Relaxed point defects in HfTi5N5 (C2/m)

Each is one defect in a periodic cell, named by the atoms that it adds and removes. Nearby atoms may have rearranged, and its site needn't be the most stable one. Unless it was free, the lattice is the bulk crystal's, which may come from another functional.

Cu in place of one Hf atom (CuHf7N40Ti40, net moment 0.2 μB), relaxed in r2SCAN:
88
Lattice="9.5902 0 -0.0013 1.9246 8.6274 -5.728 -1.9246 8.6274 5.728" pbc="T T T"
Cu 1.87 8.658 -5.489
Ti 4.695 8.629 -4.848
N 9.535 8.627 -4.733
Ti 2.953 6.515 -3.852
N 7.69 6.477 -3.788
Ti 7.73 8.629 -3.8
Ti 2.954 10.744 -3.849
N 7.69 10.78 -3.788
N 2.928 8.627 -3.745
Ti 0.966 4.316 -2.866
Ti 5.743 6.465 -2.866
Ti 10.556 8.628 -2.899
Ti 5.744 10.792 -2.866
N 8.636 4.308 -1.951
N 3.827 6.472 -1.957
N 8.638 8.629 -1.955
N 3.827 10.785 -1.956
N 8.636 12.949 -1.951
Ti 3.747 4.306 -1.91
Ti 8.532 6.484 -1.923
Ti 3.749 8.629 -1.875
Ti 8.532 10.774 -1.922
Ti 3.747 12.952 -1.91
N 6.756 2.142 -0.973
N 1.942 4.307 -0.978
N 6.735 6.466 -0.978
N 1.942 8.629 -0.977
N 6.735 10.791 -0.978
N 1.942 12.951 -0.978
N 6.756 15.115 -0.973
Ti 1.919 2.119 -0.908
Ti 6.769 4.301 -0.922
Ti 1.968 6.475 -0.921
Ti 6.75 8.629 -0.938
Ti 1.968 10.783 -0.92
Ti 6.77 12.956 -0.922
Ti 1.918 15.139 -0.906
N 4.8 0.001 -0.002
Hf 4.799 2.144 -0.003
N 0.008 2.164 -0.016
Hf 0.003 4.333 -0.001
N 4.799 4.308 -0.003
N 0.003 6.477 -0.001
Hf 4.798 6.461 -0.002
Hf 0 8.628 0.005
N 4.797 8.629 -0.005
N 0.002 10.78 0
Hf 4.798 10.796 -0.002
Hf 0.003 12.925 -0.001
N 4.799 12.95 -0.003
N 0.007 15.096 -0.015
Hf 4.799 15.114 -0.003
Ti 7.674 2.128 0.899
Ti 2.828 4.301 0.917
Ti 7.626 6.475 0.915
Ti 2.843 8.629 0.929
Ti 7.627 10.782 0.916
Ti 2.828 12.956 0.917
Ti 7.677 15.131 0.898
N 2.843 2.141 0.965
N 7.656 4.307 0.974
N 2.861 6.467 0.975
N 7.649 8.629 0.974
N 2.861 10.791 0.975
N 7.656 12.95 0.974
N 2.843 15.116 0.965
N 0.962 4.309 1.947
Ti 5.85 4.31 1.907
Ti 1.065 6.485 1.92
Ti 5.846 8.629 1.874
Ti 1.065 10.772 1.92
N 0.962 12.948 1.946
Ti 5.85 12.948 1.907
N 5.77 6.474 1.951
N 0.957 8.628 1.954
N 5.77 10.784 1.951
Ti -0.959 4.314 2.862
Ti 3.857 6.469 2.862
Ti -0.969 8.628 2.925
Ti 3.856 10.789 2.862
N 6.692 8.628 3.746
N 1.909 6.477 3.783
Ti 6.65 6.528 3.848
Ti 1.868 8.628 3.796
Ti 6.649 10.73 3.847
N 1.909 10.78 3.782
N 0.049 8.627 4.721
Ti 4.907 8.628 4.831

Cu in place of one Ti atom (CuHf8N40Ti39), relaxed in r2SCAN:
88
Lattice="9.5902 0 -0.0013 1.9246 8.6274 -5.728 -1.9246 8.6274 5.728" pbc="T T T"
Hf 11.506 8.629 -5.72
Ti 4.797 8.629 -4.848
N 9.543 8.628 -4.827
Ti 2.995 6.528 -3.822
N 7.695 6.489 -3.782
N 2.935 8.628 -3.799
Ti 7.799 8.629 -3.816
Ti 2.994 10.73 -3.822
N 7.694 10.769 -3.782
Ti 0.965 4.364 -2.863
Ti 5.76 6.472 -2.864
Cu 0.965 8.655 -2.863
Ti 5.76 10.786 -2.864
Ti 0.965 12.895 -2.863
Ti 3.739 4.333 -1.916
N 8.636 4.323 -1.947
N 3.826 6.489 -1.946
Ti 8.526 6.528 -1.905
Ti 3.722 8.629 -1.911
N 8.585 8.628 -1.928
Ti 8.526 10.73 -1.905
N 3.826 10.769 -1.946
Ti 3.739 12.924 -1.916
N 8.636 12.934 -1.948
N 6.738 2.168 -0.983
N 1.942 4.323 -0.977
N 6.736 6.471 -0.971
N 6.736 10.786 -0.971
N 1.942 12.934 -0.977
N 6.738 15.089 -0.983
Ti 1.963 2.157 -0.92
Ti 6.761 4.324 -0.918
Ti 1.974 6.51 -0.892
N 1.978 8.628 -0.9
Ti 6.723 8.629 -0.879
Ti 1.974 10.748 -0.893
Ti 6.761 12.933 -0.918
Ti 1.963 15.101 -0.92
N 0.001 2.154 0.005
Hf 4.798 2.161 -0.004
Hf 0.003 4.315 0.001
N 4.798 4.315 0
N 0.005 6.476 -0.003
Hf 4.798 6.469 0.004
Hf 0.015 8.629 -0.008
N 4.792 8.629 0.014
N 0.005 10.782 -0.003
Hf 4.798 10.788 0.004
Hf 0.003 12.943 0.001
N 4.798 12.942 0.001
N 0.001 15.104 0.005
Hf 4.798 15.097 -0.004
Ti 7.622 2.12 0.893
Ti 2.835 4.305 0.919
Ti 7.633 6.473 0.92
Ti 7.633 10.785 0.92
Ti 2.835 12.952 0.919
Ti 7.622 15.137 0.893
N 2.86 2.158 0.972
N 7.654 4.307 0.978
N 2.858 6.461 0.984
Ti 2.87 8.629 0.997
N 7.653 8.629 0.979
N 2.858 10.796 0.984
N 7.654 12.951 0.978
N 2.86 15.099 0.972
N 0.96 4.307 1.948
Ti 5.856 4.297 1.917
Ti 1.053 6.477 1.915
N 5.767 6.452 1.947
N 0.965 8.629 1.944
Ti 5.843 8.629 1.922
Ti 1.053 10.781 1.915
N 5.767 10.806 1.947
N 0.96 12.951 1.948
Ti 5.856 12.961 1.917
Ti 3.836 6.454 2.864
Ti -0.959 8.629 2.865
Ti 3.836 10.803 2.864
N 1.905 6.452 3.782
Ti 6.618 6.477 3.814
Ti 1.828 8.629 3.806
N 6.706 8.629 3.785
N 1.904 10.806 3.782
Ti 6.618 10.781 3.814
N 0.018 8.629 4.75
Ti 4.802 8.629 4.732
N 2.879 8.629 5.714

Cu in place of one N atom (CuHf8N39Ti40), relaxed in r2SCAN:
88
Lattice="9.5902 0 -0.0013 1.9246 8.6274 -5.728 -1.9246 8.6274 5.728" pbc="T T T"
Ti 4.899 8.629 -4.939
N 9.564 8.629 -4.759
Ti 3.01 6.309 -3.844
N 7.675 6.461 -3.785
Ti 7.757 8.629 -3.829
N 7.675 10.798 -3.786
Ti 3.01 10.949 -3.844
Cu 2.911 8.629 -3.672
Ti 5.741 6.517 -2.867
Ti 5.741 10.741 -2.868
Ti 10.354 8.629 -2.798
N 8.629 4.321 -1.951
N 8.629 12.937 -1.951
Ti 3.75 4.313 -1.91
N 3.841 6.448 -1.931
Ti 8.525 6.456 -1.913
N 8.556 8.629 -1.917
N 3.841 10.81 -1.931
Ti 8.525 10.802 -1.913
Ti 3.75 12.945 -1.91
Ti 3.828 8.629 -1.694
N 6.752 2.166 -0.977
N 1.949 4.323 -0.983
N 6.729 6.471 -0.971
N 6.728 10.787 -0.97
N 1.949 12.935 -0.983
N 6.752 15.092 -0.977
Ti 1.965 2.149 -0.923
Ti 6.759 4.32 -0.918
Ti 1.964 6.496 -0.935
N 1.931 8.629 -0.943
Ti 6.757 8.629 -0.903
Ti 1.964 10.762 -0.935
Ti 6.759 12.938 -0.918
Ti 1.965 15.109 -0.923
N 0.008 2.176 -0.013
Hf 4.811 2.176 -0.009
N 4.801 4.315 -0.001
Hf 9.59 4.33 -0.016
Hf 4.8 6.453 0.016
N 9.584 6.476 0.006
Hf 9.581 8.629 0.014
Hf 4.8 10.805 0.016
N 9.584 10.782 0.006
N 4.801 12.943 -0.001
Hf 9.59 12.928 -0.016
N 0.008 15.082 -0.013
Hf 4.811 15.082 -0.009
N 4.799 8.629 0.08
Ti 7.649 2.153 0.931
Ti 2.847 4.331 0.902
Ti 7.623 6.475 0.919
Ti 7.623 10.783 0.919
Ti 2.846 12.927 0.902
Ti 7.649 15.105 0.931
N 2.873 2.178 0.961
N 7.651 4.318 0.969
N 2.851 6.473 0.973
Ti 2.816 8.629 0.971
N 7.645 8.629 0.985
N 2.851 10.785 0.973
N 7.651 12.94 0.969
N 2.873 15.08 0.961
Ti 5.855 4.311 1.913
N 0.97 4.369 1.94
Ti 1.056 6.465 1.909
N 0.955 8.629 1.945
Ti 5.841 8.629 1.921
Ti 1.056 10.793 1.909
N 0.97 12.889 1.94
Ti 5.855 12.947 1.913
N 5.756 6.465 1.956
N 5.756 10.793 1.956
Ti 8.628 4.321 2.858
Ti 3.836 6.464 2.866
Ti -0.942 8.629 2.852
Ti 3.836 10.794 2.866
Ti 8.628 12.937 2.858
N 1.923 6.471 3.774
Ti 6.624 6.451 3.814
Ti 1.839 8.629 3.793
N 6.697 8.629 3.757
N 1.923 10.787 3.774
Ti 6.624 10.807 3.814
N 0.023 8.629 4.717
Ti 4.816 8.629 4.812
Hf 7.626 8.629 5.623
N 2.91 8.629 5.683

Ta in place of one Hf atom (Hf7N40TaTi40), relaxed in r2SCAN:
88
Lattice="9.5902 0 -0.0013 1.9246 8.6274 -5.728 -1.9246 8.6274 5.728" pbc="T T T"
Ti 4.743 8.627 -4.817
N 9.601 8.627 -4.766
Ti 2.973 6.479 -3.82
N 7.68 6.471 -3.782
N 2.871 8.627 -3.806
Ti 7.792 8.627 -3.824
Ti 2.973 10.776 -3.82
N 7.68 10.784 -3.782
Ti 0.962 4.314 -2.864
Ti 5.757 6.472 -2.865
Ti 0.969 8.627 -2.878
Ti 5.757 10.783 -2.865
Ti 3.74 4.313 -1.914
N 8.629 4.312 -1.948
N 3.835 6.47 -1.949
Ti 8.538 6.472 -1.914
Ti 3.735 8.627 -1.926
N 8.633 8.627 -1.948
N 3.835 10.785 -1.949
Ti 8.538 10.783 -1.914
Ti 3.74 12.942 -1.914
N 8.629 12.943 -1.948
N 6.738 2.153 -0.975
N 1.94 4.312 -0.976
N 6.736 6.471 -0.977
N 1.938 8.627 -0.978
N 6.736 10.784 -0.977
N 1.94 12.943 -0.976
N 6.738 15.102 -0.975
Ti 1.956 2.15 -0.919
Ti 6.757 4.312 -0.918
Ti 1.962 6.471 -0.919
Ti 6.755 8.627 -0.918
Ti 1.962 10.783 -0.919
Ti 6.757 12.943 -0.918
Ti 1.956 15.105 -0.919
Ta 0 0 0
N 4.795 0 -0.001
N 0 2.13 0
Hf 4.795 2.154 -0.001
Hf 0 4.302 0
N 4.795 4.313 -0.001
N 0 6.464 0
Hf 4.795 6.471 -0.001
Hf 0 8.627 0
N 4.795 8.627 -0.001
N 0 10.791 0
Hf 4.795 10.784 -0.001
N 4.795 12.942 -0.001
Hf 0 12.952 0
N 0 15.125 0
Hf 4.795 15.101 -0.001
Ti 7.635 2.15 0.918
Ti 2.833 4.312 0.917
Ti 7.628 6.471 0.918
Ti 2.835 8.627 0.916
Ti 7.628 10.783 0.918
Ti 2.833 12.943 0.917
Ti 7.635 15.105 0.918
N 2.852 2.153 0.973
N 7.65 4.312 0.975
N 2.854 6.471 0.976
N 7.652 8.627 0.977
N 2.854 10.784 0.976
N 7.65 12.943 0.975
N 2.852 15.102 0.973
N 0.961 4.312 1.947
Ti 5.85 4.313 1.913
Ti 1.052 6.472 1.912
N 5.755 6.47 1.948
N 0.958 8.627 1.947
Ti 5.855 8.627 1.925
Ti 1.052 10.783 1.912
N 5.755 10.785 1.948
N 0.961 12.943 1.947
Ti 5.85 12.942 1.913
Ti -0.962 4.314 2.864
Ti 3.834 6.472 2.864
Ti 8.621 8.627 2.876
Ti 3.834 10.783 2.864
N 1.91 6.471 3.78
Ti 6.617 6.479 3.819
Ti 1.798 8.627 3.823
N 6.719 8.627 3.804
N 1.91 10.784 3.78
Ti 6.617 10.776 3.819
N -0.011 8.627 4.765
Ti 4.847 8.627 4.816

Ta in place of one Ti atom (Hf8N40TaTi39), relaxed in r2SCAN:
88
Lattice="9.5902 0 -0.0013 1.9246 8.6274 -5.728 -1.9246 8.6274 5.728" pbc="T T T"
Ti 4.754 8.627 -4.802
N 9.562 8.627 -4.776
Ti 2.962 6.463 -3.812
N 7.677 6.468 -3.782
N 2.913 8.627 -3.793
Ti 7.749 8.627 -3.827
Ti 2.962 10.792 -3.812
N 7.677 10.787 -3.782
Ti 5.757 6.463 -2.865
Ta 0.962 8.627 -2.864
Ti 5.757 10.791 -2.865
Ti 3.742 4.311 -1.912
N 8.631 4.311 -1.948
N 3.837 6.468 -1.947
Ti 8.552 6.463 -1.917
Ti 3.766 8.627 -1.902
N 8.602 8.627 -1.936
N 3.837 10.787 -1.947
Ti 8.552 10.792 -1.917
Ti 3.742 12.944 -1.912
N 8.631 12.944 -1.948
N 6.737 2.156 -0.975
N 1.94 4.311 -0.977
N 6.738 6.471 -0.978
N 1.953 8.627 -0.953
N 6.738 10.784 -0.978
N 1.94 12.944 -0.977
N 6.737 15.099 -0.975
Ti 1.963 2.158 -0.918
Ti 6.758 4.314 -0.92
Ti 1.957 6.467 -0.933
Ti 6.761 8.627 -0.927
Ti 1.957 10.788 -0.933
Ti 6.758 12.941 -0.92
Ti 1.963 15.097 -0.918
N 4.79 0 0
N 0.001 2.156 -0.003
Hf 4.797 2.16 -0.002
Hf 0 4.314 0
N 4.795 4.314 -0.001
N -0.001 6.471 0.003
Hf 4.794 6.468 0.001
Hf -0.007 8.627 0.017
N 4.8 8.627 -0.001
N -0.001 10.784 0.003
Hf 4.794 10.787 0.001
Hf 0 12.941 0
N 4.795 12.941 -0.001
N 0.001 15.099 -0.003
Hf 4.797 15.095 -0.002
Ti 7.633 2.16 0.932
Ti 2.832 4.314 0.919
Ti 7.627 6.47 0.917
Ti 2.83 8.627 0.915
Ti 7.627 10.785 0.917
Ti 2.832 12.941 0.919
Ti 7.633 15.094 0.932
N 2.853 2.157 0.977
N 7.65 4.317 0.975
N 2.853 6.472 0.973
N 7.648 8.627 0.977
N 2.853 10.783 0.973
N 7.65 12.938 0.975
N 2.853 15.098 0.977
N 0.96 4.317 1.947
Ti 5.848 4.317 1.91
Ti 1.056 6.468 1.912
N 5.753 6.473 1.946
Ti 5.846 8.627 1.908
Ti 1.056 10.787 1.912
N 5.753 10.782 1.946
N 0.96 12.938 1.947
Ti 5.848 12.938 1.91
N 0.96 8.627 1.952
Ti -0.962 4.326 2.864
Ti 3.833 6.469 2.863
Ti -0.962 8.627 2.864
Ti 3.833 10.786 2.863
Ti -0.962 12.929 2.864
N 1.912 6.473 3.78
Ti 6.61 6.468 3.814
Ti 1.819 8.627 3.819
N 6.706 8.627 3.775
N 1.912 10.782 3.78
Ti 6.61 10.787 3.814
N 0.018 8.627 4.75
Ti 4.835 8.627 4.812
Hf -1.918 8.627 5.711

Ta in place of one N atom (Hf8N39TaTi40), relaxed in r2SCAN:
88
Lattice="9.5902 0 -0.0013 1.9246 8.6274 -5.728 -1.9246 8.6274 5.728" pbc="T T T"
N 6.715 8.652 -5.691
Ti 4.739 8.666 -4.775
N 9.569 8.665 -4.714
Ti 2.968 6.518 -3.781
Ti 7.779 8.65 -3.774
N 7.679 6.503 -3.748
N 2.876 8.659 -3.747
Ti 2.992 10.817 -3.715
N 7.671 10.812 -3.739
Ti 5.748 6.507 -2.832
Ti 0.957 8.703 -2.842
Ti 5.762 10.798 -2.828
Ti 3.75 4.354 -1.885
N 8.611 4.351 -1.922
N 3.818 6.5 -1.914
Ti 8.526 6.47 -1.885
N 8.626 8.647 -1.902
Ti 3.723 8.661 -1.887
N 3.835 10.808 -1.9
Ti 8.535 10.822 -1.872
Ti 3.746 12.955 -1.88
N 8.622 12.969 -1.907
N 6.72 6.496 -0.969
N 6.714 10.809 -0.974
Ta 2.025 2.246 -0.875
N 6.694 2.182 -0.932
Ti 6.746 4.322 -0.885
N 1.948 4.383 -0.945
Ti 1.953 6.479 -0.885
N 1.924 8.646 -0.94
Ti 6.741 8.654 -0.899
Ti 1.941 10.812 -0.869
N 1.939 12.965 -0.93
Ti 6.732 12.975 -0.896
N 6.707 15.14 -0.933
Ti 1.983 15.069 -0.827
Hf -0.008 0.068 0.025
Hf 4.81 2.179 0.05
N 4.788 4.343 0.037
Hf 9.577 4.303 0.034
N 0.011 6.446 -0.034
Hf 4.789 6.501 0.023
Hf -0.015 8.64 0.045
N 4.786 8.65 0.032
Hf 4.784 10.808 0.026
N 9.597 10.823 -0.028
Hf -0.01 12.979 0.039
N 4.786 12.971 0.031
Hf 4.791 15.129 0.04
N -0.024 15.148 0.1
Ti 7.597 6.42 0.901
Ti 2.832 8.648 0.943
Ti 7.597 10.877 0.884
Ti 7.563 2.187 1.001
Ti 2.83 4.325 0.956
N 7.631 4.323 1.005
N 2.871 6.492 0.994
N 7.647 8.651 1.032
N 2.863 10.803 1.001
Ti 2.84 12.968 0.963
N 7.63 12.99 1
N 2.86 15.138 1.044
Ti 7.623 15.143 0.952
N 2.89 2.17 1.077
Ti 5.838 4.343 1.945
Ti 1.087 6.402 1.929
Ti 1.074 10.877 1.928
Ti 5.82 12.976 1.943
N 0.962 4.319 1.986
N 5.714 6.467 1.97
N 0.907 8.62 2.001
Ti 5.848 8.646 1.958
N 5.695 10.837 1.959
N 0.954 12.991 1.976
Ti -0.963 4.395 2.886
Ti 3.825 6.503 2.896
Ti -0.901 7.706 2.921
Ti 8.515 9.633 2.884
Ti 3.817 10.806 2.895
Ti 8.608 12.822 2.903
N 1.94 6.466 3.822
Ti 1.801 8.649 3.837
N 6.743 8.66 3.782
N 1.967 10.834 3.812
Ti 6.516 10.884 3.798
Ti 6.561 6.442 3.862
N 0.004 8.615 4.742
Ti 4.834 8.673 4.856

Ge in place of one Hf atom (GeHf7N40Ti40, net moment 0.4 μB), relaxed in r2SCAN:
88
Lattice="9.5902 0 -0.0013 1.9246 8.6274 -5.728 -1.9246 8.6274 5.728" pbc="T T T"
Ti 4.757 8.629 -4.8
N 9.647 8.629 -4.787
N 2.837 8.629 -3.874
Ti 2.985 6.469 -3.81
N 7.688 6.476 -3.783
Ti 7.766 8.629 -3.809
Ti 2.985 10.789 -3.81
N 7.687 10.782 -3.783
Ti 0.965 4.315 -2.863
Ti 5.76 6.482 -2.869
Ti 0.969 8.629 -2.861
Ti 5.76 10.776 -2.869
N 8.639 8.629 -1.954
Ti 3.74 4.32 -1.915
N 8.636 4.31 -1.944
N 3.837 6.48 -1.946
Ti 8.54 6.463 -1.912
Ti 3.755 8.629 -1.899
N 3.838 10.778 -1.945
Ti 8.54 10.795 -1.912
Ti 3.74 12.938 -1.915
N 8.636 12.948 -1.944
N 6.741 2.155 -0.973
N 1.94 4.308 -0.975
N 6.739 6.469 -0.975
N 1.943 8.629 -0.979
N 6.739 10.789 -0.975
N 1.94 12.95 -0.975
N 6.741 15.103 -0.974
Ti 1.971 2.149 -0.915
Ti 6.766 4.309 -0.914
Ti 1.962 6.471 -0.921
Ti 6.769 8.629 -0.915
Ti 1.962 10.787 -0.921
Ti 6.766 12.95 -0.914
Ti 1.971 15.109 -0.915
Ge 0.003 0.002 0.001
N 4.798 0.002 0
N 0.003 2.037 0.001
Hf 4.798 2.157 0
Hf 0.003 4.307 0.001
N 4.798 4.313 0
N 0.003 6.458 0.001
Hf 4.798 6.467 0
Hf 0.003 8.629 0.001
N 4.798 8.629 0
N 0.003 10.8 0.001
Hf 4.798 10.791 0
N 4.798 12.945 0
Hf 0.003 12.951 0.001
Hf 4.798 15.101 0
N 0.003 15.22 0.001
Ti 7.625 2.149 0.916
Ti 2.83 4.309 0.915
Ti 7.633 6.471 0.922
Ti 2.827 8.629 0.916
Ti 7.633 10.787 0.922
Ti 2.83 12.949 0.915
Ti 7.625 15.109 0.916
N 2.855 2.155 0.974
N 7.656 4.308 0.975
N 2.857 6.469 0.976
N 7.653 8.629 0.979
N 2.857 10.789 0.976
N 7.656 12.95 0.975
N 2.855 15.103 0.974
N 0.96 4.31 1.944
Ti 5.856 4.32 1.915
Ti 1.055 6.463 1.913
N 5.758 6.48 1.946
Ti 5.841 8.629 1.899
Ti 1.055 10.795 1.913
N 5.758 10.778 1.946
N 0.96 12.948 1.944
Ti 5.856 12.937 1.915
N 0.957 8.629 1.954
Ti -0.96 4.316 2.865
Ti 3.835 6.483 2.869
Ti -0.963 8.629 2.863
Ti 3.835 10.776 2.869
N 1.908 6.477 3.784
Ti 6.611 6.469 3.81
Ti 1.829 8.629 3.81
N 1.909 10.781 3.784
Ti 6.611 10.789 3.81
N 6.759 8.629 3.875
N -0.052 8.629 4.788
Ti 4.839 8.629 4.801

Ge in place of one Ti atom (GeHf8N40Ti39), relaxed in r2SCAN:
88
Lattice="9.5902 0 -0.0013 1.9246 8.6274 -5.728 -1.9246 8.6274 5.728" pbc="T T T"
Hf 2.027 8.629 -5.724
N 9.639 8.629 -4.792
N 7.721 6.429 -3.807
Ti 2.989 6.477 -3.841
Ti 7.855 8.629 -3.847
Ti 2.989 10.781 -3.84
N 7.721 10.829 -3.807
N 2.755 8.629 -3.743
Ge 5.523 8.629 -3.414
Ti 5.739 6.358 -2.882
Ti 5.739 10.9 -2.882
Ti 10.509 8.629 -2.847
N 8.626 4.306 -1.962
N 8.602 8.629 -1.953
N 8.626 12.952 -1.962
Ti 3.719 4.292 -1.915
N 3.79 6.432 -1.947
Ti 8.531 6.453 -1.931
Ti 3.666 8.629 -1.914
N 3.79 10.827 -1.947
Ti 8.531 10.805 -1.931
Ti 3.718 12.966 -1.915
N 6.741 2.156 -0.985
N 1.928 4.32 -0.988
N 6.726 6.456 -0.991
N 1.879 8.629 -0.962
Ti 6.725 8.629 -0.982
N 6.726 10.802 -0.991
N 1.928 12.938 -0.988
N 6.741 15.103 -0.985
Ti 1.97 2.151 -0.902
Ti 6.756 4.301 -0.929
Ti 1.934 6.468 -0.927
Ti 1.934 10.79 -0.927
Ti 6.756 12.957 -0.929
Ti 1.97 15.107 -0.902
Hf 4.771 2.121 0.006
N 0.013 2.156 -0.008
N 4.788 4.306 -0.014
Hf 9.586 4.311 -0.014
Hf 4.779 6.473 -0.017
N 9.572 6.469 -0.013
N 4.766 8.629 -0.001
Hf 9.55 8.629 -0.01
Hf 4.779 10.785 -0.017
N 9.572 10.789 -0.013
Hf 9.586 12.947 -0.015
N 4.788 12.952 -0.014
N 0.012 15.102 -0.008
Hf 4.771 15.137 0.006
Ti 7.65 2.158 0.893
N 2.826 2.303 0.939
Ti 2.816 4.375 0.898
Ti 7.612 6.47 0.899
Ti 2.8 8.629 0.911
N 7.615 8.629 0.946
Ti 7.612 10.788 0.899
Ti 2.816 12.883 0.898
N 2.826 14.955 0.939
Ti 7.65 15.1 0.893
N 7.649 4.315 0.958
N 2.843 6.498 0.969
N 2.843 10.76 0.969
N 7.649 12.943 0.958
N 0.953 4.327 1.935
Ti 5.857 4.33 1.89
Ti 1.036 6.484 1.905
N 5.747 6.476 1.93
N 0.945 8.629 1.935
Ti 5.844 8.629 1.899
Ti 1.037 10.775 1.905
N 5.747 10.782 1.93
N 0.952 12.932 1.935
Ti 5.857 12.928 1.89
Ti 8.623 4.328 2.847
Ti 8.61 8.629 2.809
Ti 8.623 12.93 2.847
Ti 3.836 6.451 2.855
Ti 3.836 10.808 2.855
N 1.908 6.487 3.778
Ti 6.631 6.476 3.798
Ti 1.774 8.629 3.844
N 6.74 8.629 3.761
N 1.908 10.771 3.778
Ti 6.631 10.782 3.799
N -0.001 8.629 4.655
Ti 4.896 8.629 4.795
N 3.014 8.629 5.534

Ge in place of one N atom (GeHf8N39Ti40), relaxed in r2SCAN:
88
Lattice="9.5902 0 -0.0013 1.9246 8.6274 -5.728 -1.9246 8.6274 5.728" pbc="T T T"
Ti 4.781 8.627 -4.838
N 9.521 8.627 -4.836
Ti 2.984 6.492 -3.805
N 7.676 6.462 -3.785
N 2.919 8.627 -3.82
Ti 7.724 8.627 -3.832
Ti 2.984 10.763 -3.805
N 7.676 10.793 -3.785
Ti 10.41 8.627 -3.044
Ti 5.78 6.43 -2.868
Ti 5.78 10.825 -2.868
Ti 4.115 8.627 -2.082
N 3.867 6.422 -1.96
N 8.593 8.627 -1.961
N 3.867 10.833 -1.96
Ti 3.74 4.295 -1.909
N 8.624 4.305 -1.943
Ti 8.545 6.463 -1.917
Ti 8.545 10.791 -1.917
N 8.624 12.95 -1.943
Ti 3.74 12.96 -1.909
Ge 2.053 8.627 -1.074
N 6.726 2.158 -0.983
N 1.936 4.241 -0.967
N 6.745 6.452 -0.971
N 6.745 10.803 -0.971
N 1.936 13.014 -0.967
N 6.726 15.097 -0.983
Ti 1.955 2.154 -0.913
Ti 6.759 4.305 -0.915
Ti 1.951 6.294 -0.867
Ti 6.76 8.627 -0.928
Ti 1.951 10.961 -0.867
Ti 6.759 12.95 -0.915
Ti 1.955 15.101 -0.913
N 9.581 2.149 -0.005
Hf 4.793 2.157 -0.004
N 4.796 4.311 0.004
Hf 9.578 4.295 0.012
Hf 4.79 6.476 -0.003
N 9.575 6.451 0.019
N 4.842 8.627 0.012
Hf 4.79 10.779 -0.003
N 9.575 10.804 0.019
N 4.796 12.944 0.004
Hf 9.578 12.96 0.012
Hf 4.793 15.098 -0.004
N 9.581 15.106 -0.005
Hf 9.49 8.627 0.062
Ti 7.618 2.167 0.906
Ti 2.836 4.294 0.932
Ti 7.622 6.449 0.927
Ti 7.622 10.805 0.927
Ti 2.836 12.961 0.932
Ti 7.618 15.087 0.906
N 2.854 2.159 0.972
N 7.642 4.308 0.981
N 2.862 6.431 1.004
N 7.608 8.627 0.999
N 2.862 10.824 1.004
N 7.642 12.947 0.981
N 2.854 15.096 0.972
Ti 2.903 8.627 1.119
Ti 5.844 4.311 1.913
Ti 1.048 6.476 1.919
N 5.751 6.459 1.949
Ti 5.835 8.627 1.911
Ti 1.048 10.779 1.919
N 5.751 10.796 1.949
Ti 5.844 12.944 1.913
N 0.953 4.307 1.956
N 0.946 8.627 1.967
N 0.953 12.948 1.956
Ti 8.619 4.326 2.866
Ti 3.828 6.447 2.869
Ti 8.614 8.627 2.881
Ti 3.828 10.808 2.869
Ti 8.619 12.929 2.866
N 1.905 6.469 3.789
Ti 6.603 6.473 3.815
Ti 1.816 8.627 3.825
N 6.688 8.627 3.775
N 1.905 10.786 3.789
Ti 6.603 10.782 3.815
N 0.008 8.627 4.748
Ti 4.812 8.627 4.777
N 2.86 8.627 5.713
Hf 7.663 8.627 5.709

Fe in place of one Hf atom (FeHf7N40Ti40, net moment 4.5 μB), relaxed in r2SCAN:
88
Lattice="9.5902 0 -0.0013 1.9246 8.6274 -5.728 -1.9246 8.6274 5.728" pbc="T T T"
Ti 4.699 8.627 -4.833
N 9.579 8.627 -4.752
Ti 2.956 6.508 -3.841
N 7.686 6.475 -3.785
N 2.885 8.627 -3.786
Ti 7.758 8.627 -3.81
Ti 2.956 10.747 -3.841
N 7.686 10.78 -3.785
Ti 0.962 4.314 -2.864
Ti 5.746 6.471 -2.866
Ti 10.565 8.627 -2.91
Ti 5.746 10.784 -2.866
N 3.828 6.472 -1.954
N 8.638 8.627 -1.955
N 3.828 10.783 -1.954
Ti 3.742 4.308 -1.911
N 8.63 4.308 -1.948
Ti 8.534 6.48 -1.918
Ti 3.741 8.627 -1.897
Ti 8.534 10.774 -1.918
Ti 3.742 12.946 -1.911
N 8.63 12.947 -1.948
N 6.747 2.143 -0.971
N 1.938 4.307 -0.977
N 6.734 6.467 -0.977
N 1.94 8.627 -0.98
N 6.734 10.788 -0.977
N 1.938 12.948 -0.977
N 6.747 15.112 -0.971
Ti 1.931 2.131 -0.908
Ti 6.763 4.304 -0.919
Ti 1.965 6.473 -0.919
Ti 6.751 8.627 -0.927
Ti 1.965 10.782 -0.919
Ti 6.763 12.95 -0.919
Ti 1.931 15.124 -0.908
Fe 0 0 0
N 4.795 0 -0.001
N 0 2.141 0
Hf 4.795 2.145 -0.001
Hf 0 4.316 0
N 4.795 4.309 -0.001
N 0 6.47 0
Hf 4.795 6.464 -0.001
Hf 0 8.627 0
N 4.795 8.627 -0.001
N 0 10.785 0
Hf 4.795 10.791 -0.001
Hf 0 12.938 0
N 4.795 12.946 -0.001
N 0 15.114 0
Hf 4.795 15.11 -0.001
Ti 7.659 2.131 0.907
Ti 2.827 4.304 0.917
Ti 7.626 6.473 0.918
Ti 2.839 8.627 0.925
Ti 7.626 10.782 0.918
Ti 2.827 12.95 0.917
Ti 7.659 15.124 0.907
N 2.843 2.143 0.97
N 7.652 4.307 0.975
N 2.856 6.467 0.976
N 7.651 8.627 0.979
N 2.856 10.788 0.976
N 7.652 12.948 0.975
N 2.843 15.112 0.97
N 0.96 4.308 1.947
Ti 5.848 4.308 1.91
Ti 1.057 6.48 1.917
Ti 5.849 8.627 1.895
Ti 1.057 10.774 1.917
N 0.96 12.947 1.947
Ti 5.848 12.946 1.91
N 5.762 6.472 1.953
N 0.952 8.627 1.953
N 5.762 10.783 1.953
Ti -0.962 4.314 2.864
Ti 3.844 6.471 2.864
Ti -0.975 8.627 2.909
Ti 3.844 10.784 2.864
N 1.904 6.475 3.784
Ti 6.634 6.508 3.84
Ti 1.832 8.627 3.809
N 6.705 8.627 3.785
Ti 6.634 10.747 3.84
N 1.904 10.78 3.784
N 0.011 8.627 4.75
Ti 4.891 8.627 4.831
